Relaxed crystal structures

Mg2Ge3O8 (P4332), relaxed in HSEsol:
{"group": "P4_332", "cell": {"a": 8.192}, "sites": [["Mg", "8c", 0.0026, 0.0026, 0.0026], ["Ge", "12d", 0.125, 0.3745, 0.8755], ["O", "8c", 0.3859, 0.3859, 0.3859], ["O", "24e", 0.0945, 0.1432, 0.3969]]}
